Relaxed crystal structures

AgF (Fm-3m), no spin, relaxed in r2SCAN:
{"group": "Fm-3m", "cell": {"a": 4.923}, "sites": [["Ag", "4a", 0, 0, 0], ["F", "4b", 0.5, 0.5, 0.5]]}

MgO (Pm-3m), relaxed in r2SCAN:
{"group": "Pm-3m", "cell": {"a": 2.627}, "sites": [["Mg", "1a", 0, 0, 0], ["O", "1b", 0.5, 0.5, 0.5]]}
